Relaxed surfaces of La2YAlBr3 (P4/mmm)

Miller indices refer to the conventional cell with roughly a = 6.2 Å, c = 6.1 Å. A slab's termination, or an adsorbate's site, needn't be the most stable one. Unless it was free, the lattice is the bulk crystal's, which may come from another functional.

A (100) slab (2 Al, 6 Br, 4 La and 2 Y atoms), relaxed in RPBE with the first 7 atoms held:
14
Lattice="6.1092 0 0 0 6.1837 0 0 0 24.9155" pbc="T T F"
Br 3.055 0 6.484
Br 0 3.092 6.63
La 3.055 3.092 6.762
Br 0 0 9.662
La 3.055 0 9.662
Y 0 3.092 9.662
Al 3.055 3.092 9.662
Br 0 3.092 12.713
Br 3.055 0 12.779
La 3.055 3.092 12.784
Y 0 3.092 15.64
La 3.055 0 15.813
Al 3.055 3.092 15.944
Br 0 0 16.116

A (100) slab (2 Al, 6 Br, 4 La and 2 Y atoms), relaxed in RPBE with the first 7 atoms held:
14
Lattice="6.1092 0 0 0 6.1837 0 0 0 24.9155" pbc="T T F"
Br 0 0 6.301
Al 3.055 3.092 6.487
La 3.055 0 6.624
Y 0 3.092 6.76
Br 3.055 0 9.662
Br 0 3.092 9.662
La 3.055 3.092 9.662
Br 0 0 12.706
Al 3.055 3.092 12.733
La 3.055 0 12.81
Y 0 3.092 12.798
La 3.055 3.092 15.653
Br 0 3.092 15.811
Br 3.055 0 15.969

A (100) slab with H added as an adsorbate (2 Al, 6 Br, 1 H, 4 La and 2 Y atoms), relaxed in RPBE with the first 7 atoms held:
15
Lattice="6.1092 0 0 0 6.1837 0 0 0 24.9155" pbc="T T F"
Br 0 0 6.301
Al 3.055 3.092 6.487
La 3.055 0 6.624
Y 0 3.092 6.76
Br 3.055 0 9.662
Br 0 3.092 9.662
La 3.055 3.092 9.662
Br 6.05 0.025 12.59
Al 3.133 2.998 12.678
Y 0.054 3.153 12.878
La 2.987 6.123 12.866
H 1.95 4.12 13.828
La 2.933 3.144 15.639
Br 5.994 2.961 15.889
Br 3.085 0.05 16.038

A (100) slab with H added as an adsorbate (2 Al, 6 Br, 1 H, 4 La and 2 Y atoms), relaxed in RPBE with the first 7 atoms held:
15
Lattice="6.1092 0 0 0 6.1837 0 0 0 24.9155" pbc="T T F"
Br 3.055 0 6.484
Br 0 3.092 6.63
La 3.055 3.092 6.762
Br 0 0 9.662
La 3.055 0 9.662
Y 0 3.092 9.662
Al 3.055 3.092 9.662
Br 6.091 3.072 12.716
La 3.029 3.06 12.793
Br 3.038 6.16 12.764
Y 0.114 2.957 15.632
La 2.954 0.109 15.785
Br 6.027 6.111 15.802
Al 3.14 3.195 15.954
H 1.919 2.131 16.762

A (100) slab with H added as an adsorbate (2 Al, 6 Br, 1 H, 4 La and 2 Y atoms), relaxed in RPBE with the first 7 atoms held:
15
Lattice="6.1092 0 0 0 6.1837 0 0 0 24.9155" pbc="T T F"
Br 3.055 0 6.484
Br 0 3.092 6.63
La 3.055 3.092 6.762
Br 0 0 9.662
La 3.055 0 9.662
Y 0 3.092 9.662
Al 3.055 3.092 9.662
Br 3.003 0 12.749
Br 0.028 3.092 12.743
La 3.097 3.092 12.815
La 2.987 0 15.736
Y 6.054 3.092 15.677
Al 3.049 3.092 15.938
Br 6.051 0 16.083
H 4.414 3.092 17.093

A (100) slab with H added as an adsorbate (2 Al, 6 Br, 1 H, 4 La and 2 Y atoms), relaxed in RPBE with the first 7 atoms held:
15
Lattice="6.1092 0 0 0 6.1837 0 0 0 24.9155" pbc="T T F"
Br 3.055 0 6.484
Br 0 3.092 6.63
La 3.055 3.092 6.762
Br 0 0 9.662
La 3.055 0 9.662
Y 0 3.092 9.662
Al 3.055 3.092 9.662
Br 0 3.089 12.658
La 3.055 3.091 12.775
Br 3.055 6.183 12.796
Al 3.055 3.093 15.849
La 3.055 0 15.878
Y 0 3.092 15.884
Br 0 6.18 16.073
H 0 3.061 17.863
